Relaxed structures: I41/amd Sn(100) on R3m BaTiO3(11-20)

5 cells of Sn(100) on 4 of BaTiO3(11-20), with [010] along [1-102]; the film is strained by +0.5% and −2.9% in the plane and +1.3% along its normal. The learned potential PET-MAD placed the film on the substrate, for up to three pairs of terminations. DFT then relaxed up to 6 Å on each side of the interface, with the rest of the substrate held and the rest of the film rigid, and the same atoms of each slab alone.

The interface (Ba28O84Sn40Ti28), relaxed in r2SCAN+rVV10:
180
Lattice="0.0153 5.6645 0 -16.0062 0 0 0 0 44.8" pbc="T T F"
O -14.031 4.232 7.161
O -10.03 4.232 7.161
O -6.028 4.232 7.161
O -2.026 4.232 7.161
Ba -12.009 5.642 8.193
Ba -8.007 5.642 8.193
Ba -4.006 5.642 8.193
Ba -0.004 5.642 8.193
O -12.046 2.667 8.337
O -8.044 2.667 8.337
O -4.043 2.667 8.337
O -0.041 2.667 8.337
Ti -14.002 3.031 8.416
Ti -10 3.031 8.416
Ti -5.999 3.031 8.416
Ti -1.997 3.031 8.416
O -14.049 1.244 9.677
O -10.047 1.244 9.677
O -6.046 1.244 9.677
O -2.044 1.244 9.677
O -14.036 4.158 9.828
O -10.034 4.158 9.828
O -6.033 4.158 9.828
O -2.031 4.158 9.828
Ti -13.948 0.079 11.135
Ti -9.947 0.079 11.135
Ti -5.945 0.079 11.135
Ti -1.943 0.079 11.135
O -12.066 5.612 11.138
O -8.064 5.612 11.138
O -4.062 5.612 11.138
O -0.061 5.612 11.138
Ba -12 2.823 11.191
Ba -7.999 2.823 11.191
Ba -3.997 2.823 11.191
Ba 0.005 2.823 11.191
O -14.045 1.338 12.556
O -10.043 1.338 12.556
O -6.042 1.338 12.556
O -2.04 1.338 12.556
O -14.037 4.17 12.591
O -10.036 4.17 12.591
O -6.034 4.17 12.591
O -2.033 4.17 12.591
O -12.065 2.771 13.987
O -8.064 2.771 13.987
O -4.062 2.771 13.987
O -0.06 2.771 13.987
Ti -13.959 2.886 13.987
Ti -9.958 2.886 13.987
Ti -5.956 2.886 13.987
Ti -1.955 2.886 13.987
Ba -11.992 5.661 13.987
Ba -7.99 5.661 13.987
Ba -3.989 5.661 13.987
Ba 0.013 5.661 13.987
O -14.045 1.338 15.418
O -10.043 1.338 15.418
O -6.042 1.338 15.418
O -2.04 1.338 15.418
O -14.037 4.17 15.383
O -10.036 4.17 15.383
O -6.034 4.17 15.383
O -2.033 4.17 15.383
Ti -13.967 0.054 16.814
Ti -9.966 0.054 16.814
Ti -5.964 0.054 16.814
Ti -1.962 0.054 16.814
Ba -12 2.829 16.814
Ba -7.998 2.829 16.814
Ba -3.997 2.829 16.814
Ba 0.005 2.829 16.814
O -12.057 5.604 16.814
O -8.056 5.604 16.814
O -4.054 5.604 16.814
O -0.053 5.604 16.814
O -14.045 1.338 18.21
O -10.043 1.338 18.21
O -6.042 1.338 18.21
O -2.04 1.338 18.21
O -14.037 4.17 18.245
O -10.036 4.17 18.245
O -6.034 4.17 18.245
O -2.033 4.17 18.245
O -12.065 2.771 19.641
O -8.064 2.771 19.641
O -4.062 2.771 19.641
O -0.06 2.771 19.641
Ti -13.959 2.886 19.641
Ti -9.958 2.886 19.641
Ti -5.956 2.886 19.641
Ti -1.955 2.886 19.641
Ba -11.992 5.661 19.641
Ba -7.99 5.661 19.641
Ba -3.989 5.661 19.641
Ba 0.013 5.661 19.641
O -10.038 4.166 21.043
O -6.037 4.173 21.042
O -2.027 4.176 21.047
O -14.036 1.337 21.136
O -10.042 1.332 21.132
O -6.037 1.34 21.111
O -2.031 1.343 21.113
O -14.035 4.172 21.059
Ba -15.995 2.784 22.441
Ba -8.009 2.784 22.433
Ba -4.003 2.781 22.425
Ti -13.954 0.021 22.481
Ti -9.965 0.02 22.49
Ti -5.969 0.025 22.453
Ti -1.966 0.025 22.451
Ba -11.997 2.782 22.458
O -12.066 5.574 22.516
O -8.057 5.582 22.503
O -4.06 5.579 22.479
O -0.061 5.587 22.508
O -10.024 4.089 23.831
O -6.02 4.107 23.826
O -2.042 4.117 23.84
O -14.045 4.122 23.884
O -14.052 1.225 24.01
O -10.071 1.191 23.999
O -6.05 1.21 23.961
O -2.081 1.214 23.964
O -8.029 2.633 25.224
O -4.078 2.607 25.224
O -0.127 2.608 25.221
Ti -13.958 2.88 25.206
Ti -9.939 2.898 25.207
Ti -5.97 2.887 25.153
Ti -1.98 2.88 25.153
O -12.076 2.7 25.288
Ba -0.015 5.564 25.348
Ba -7.994 5.585 25.401
Ba -4.015 5.565 25.354
Ba -11.988 5.558 25.475
O -9.937 4.102 26.527
O -5.983 4.099 26.523
O -14.249 3.999 26.614
O -2.098 4.064 26.557
Sn -10.061 1.254 28.536
Sn -13.243 1.223 28.625
Sn -15.195 3.975 28.642
Sn -3.674 1.239 28.732
Sn -0.444 1.195 28.716
Sn -6.847 1.254 28.674
Sn -2.55 4.036 28.65
Sn -9.107 4.062 28.733
Sn -5.882 4.065 28.671
Sn -12.143 4.023 29.063
Sn -10.203 1.208 31.5
Sn -13.415 1.187 31.554
Sn -7.024 1.206 31.577
Sn -3.813 1.193 31.607
Sn -0.598 1.186 31.596
Sn -14.67 4.028 31.725
Sn -8.239 4.043 31.707
Sn -5.04 4.032 31.721
Sn -1.838 4.027 31.714
Sn -11.374 4.043 31.802
Sn -13.033 1.207 34.648
Sn -9.831 1.207 34.648
Sn -6.63 1.207 34.648
Sn -3.429 1.207 34.648
Sn -0.228 1.207 34.648
Sn -15.016 4.039 34.648
Sn -11.815 4.039 34.648
Sn -8.614 4.039 34.648
Sn -5.412 4.039 34.648
Sn -2.211 4.039 34.648
Sn -13.369 1.21 37.618
Sn -10.168 1.21 37.618
Sn -6.967 1.21 37.618
Sn -3.765 1.21 37.618
Sn -0.564 1.21 37.618
Sn -14.675 4.043 37.617
Sn -11.474 4.043 37.617
Sn -8.273 4.043 37.617
Sn -5.072 4.043 37.617
Sn -1.87 4.043 37.617

The strained slab of I41/amd Sn(100) alone (Sn40), relaxed in r2SCAN+rVV10:
40
Lattice="0.0153 5.6645 0 -16.0062 0 0 0 0 22.4" pbc="T T F"
Sn -13.311 1.202 6.78
Sn -10.11 1.202 6.779
Sn -6.909 1.202 6.779
Sn -3.708 1.203 6.779
Sn -0.506 1.203 6.779
Sn -14.889 4.037 6.778
Sn -11.688 4.037 6.777
Sn -8.486 4.037 6.778
Sn -5.285 4.037 6.779
Sn -2.084 4.037 6.777
Sn -13.361 1.203 9.707
Sn -10.16 1.203 9.706
Sn -6.958 1.203 9.706
Sn -3.757 1.203 9.706
Sn -0.556 1.203 9.706
Sn -14.838 4.035 9.705
Sn -11.637 4.035 9.705
Sn -8.436 4.035 9.705
Sn -5.235 4.035 9.706
Sn -2.034 4.035 9.704
Sn -13.107 1.2 12.686
Sn -9.906 1.2 12.686
Sn -6.704 1.2 12.686
Sn -3.503 1.2 12.686
Sn -0.302 1.2 12.686
Sn -15.09 4.032 12.685
Sn -11.889 4.032 12.685
Sn -8.688 4.032 12.685
Sn -5.487 4.032 12.685
Sn -2.285 4.032 12.685
Sn -13.443 1.203 15.655
Sn -10.242 1.203 15.655
Sn -7.041 1.203 15.655
Sn -3.84 1.203 15.655
Sn -0.638 1.203 15.655
Sn -14.75 4.037 15.654
Sn -11.548 4.037 15.654
Sn -8.347 4.037 15.654
Sn -5.146 4.037 15.654
Sn -1.945 4.037 15.654
